Relaxed crystal structures

CsNaS (P4/nmm), relaxed in PBE:
{"group": "P4/nmm", "origin": 2, "cell": {"a": 4.838, "c": 7.98}, "sites": [["Na", "2a", 0.75, 0.25, 0], ["Cs", "2c", 0.25, 0.25, 0.6517], ["S", "2c", 0.25, 0.25, 0.1928]]}

CsRbS (F-43m), relaxed in PBE:
{"group": "F-43m", "cell": {"a": 8.041}, "sites": [["Cs", "4a", 0, 0, 0], ["Rb", "4b", 0.5, 0.5, 0.5], ["S", "4c", 0.25, 0.25, 0.25]]}

Cs5KS2 (I4/mcm), relaxed in PBE:
{"group": "I4/mcm", "cell": {"a": 9.764, "c": 21.864}, "sites": [["K", "4a", 0, 0, 0.25], ["Cs", "4c", 0, 0, 0], ["Cs", "16l", 0.1402, 0.6402, 0.091], ["S", "8h", 0.3377, 0.8377, 0]]}

Cs5NaS2 (I4/mcm), relaxed in PBE:
{"group": "I4/mcm", "cell": {"a": 9.749, "c": 19.613}, "sites": [["Na", "4a", 0, 0, 0.25], ["Cs", "4c", 0, 0, 0], ["Cs", "16l", 0.1412, 0.6412, 0.1015], ["S", "8h", 0.3381, 0.8381, 0]]}

Cs8S3 (Pm-3m), relaxed in PBE:
{"group": "Pm-3m", "cell": {"a": 8.413}, "sites": [["S", "3c", 0, 0.5, 0.5], ["Cs", "8g", 0.2596, 0.2596, 0.2596]]}

Cs6RbS3 (R-3), relaxed in PBE:
{"group": "R-3", "cell": {"a": 15.468, "c": 14.406}, "sites": [["S", "18f", 0.4337, 0.1479, 0.0008], ["Cs", "18f", 0.2505, 0.2037, 0.0868], ["Cs", "18f", 0.4292, 0.1465, 0.7502], ["Rb", "6c", 0, 0, 0.2615]]}

Cs5AgS2 (Imm2), relaxed in PBE:
{"group": "Imm2", "cell": {"a": 5.503, "b": 18.686, "c": 8.515}, "sites": [["Ag", "2a", 0, 0, 0], ["Cs", "2b", 0, 0.5, 0.176], ["Cs", "4d", 0, 0.158, 0.3041], ["Cs", "4d", 0, 0.179, 0.7979], ["S", "4d", 0, 0.3208, 0.0547]]}

Cs12Ag2S5 (Imm2), relaxed in PBE:
{"group": "Imm2", "cell": {"a": 5.703, "b": 42.859, "c": 8.299}, "sites": [["S", "2a", 0, 0, 0], ["Cs", "2b", 0, 0.5, 0.2478], ["Cs", "2b", 0, 0.5, 0.7514], ["S", "4d", 0, 0.4308, -0.0027], ["Cs", "4d", 0, 0.0674, 0.2474], ["Cs", "4d", 0, 0.0688, 0.7473], ["S", "4d", 0, 0.1345, -0.0088], ["Cs", "4d", 0, 0.3582, 0.2367], ["Cs", "4d", 0, 0.3676, 0.7295], ["Ag", "4d", 0, 0.2895, 0.9199], ["Cs", "4d", 0, 0.2101, 0.1144]]}

Cs12Au2S5 (Imm2), relaxed in PBE:
{"group": "Imm2", "cell": {"a": 5.697, "b": 41.821, "c": 8.283}, "sites": [["S", "2a", 0, 0, 0], ["Cs", "2b", 0, 0.5, 0.2475], ["Cs", "2b", 0, 0.5, 0.7516], ["S", "4d", 0, 0.429, -0.0031], ["Cs", "4d", 0, 0.069, 0.247], ["Cs", "4d", 0, 0.0707, 0.7472], ["S", "4d", 0, 0.1382, -0.0099], ["Cs", "4d", 0, 0.3537, 0.2337], ["Cs", "4d", 0, 0.3647, 0.727], ["Au", "4d", 0, 0.2883, 0.9146], ["Cs", "4d", 0, 0.2141, 0.1381]]}

Cs12Ag2S5 (P-1), relaxed in PBE:
{"group": "P-1", "cell": {"a": 10.001, "b": 10.469, "c": 10.204, "alpha": 99.58, "beta": 98.43, "gamma": 101.31}, "sites": [["S", "1a", 0, 0, 0], ["Ag", "2i", 0.3856, 0.6912, 0.8551], ["S", "2i", 0.866, 0.3884, 0.7038], ["S", "2i", 0.6962, 0.8641, 0.3917], ["Cs", "2i", 0.3086, 0.0558, 0.9169], ["Cs", "2i", 0.9737, 0.324, 0.0486], ["Cs", "2i", 0.0664, 0.9359, 0.3223], ["Cs", "2i", 0.1556, 0.4035, 0.5525], ["Cs", "2i", 0.6018, 0.1691, 0.457], ["Cs", "2i", 0.438, 0.604, 0.2011]]}

Cs12Ag2S5 (C2/m), relaxed in PBE:
{"group": "I2/m", "cell": {"a": 8.277, "b": 5.707, "c": 43.728, "beta": 89.98}, "sites": [["S", "2a", 0, 0, 0], ["Cs", "4i", 0.7518, 0, 0.4991], ["S", "4i", -0.0027, 0, 0.5679], ["Cs", "4i", 0.2472, 0, 0.0658], ["Cs", "4i", 0.7471, 0, 0.0677], ["S", "4i", -0.0089, 0, 0.1319], ["Cs", "4i", 0.2366, 0, 0.639], ["Cs", "4i", 0.7303, 0, 0.6299], ["Ag", "4i", 0.9238, 0, 0.7067], ["Cs", "4i", 0.1126, 0, 0.206]]}
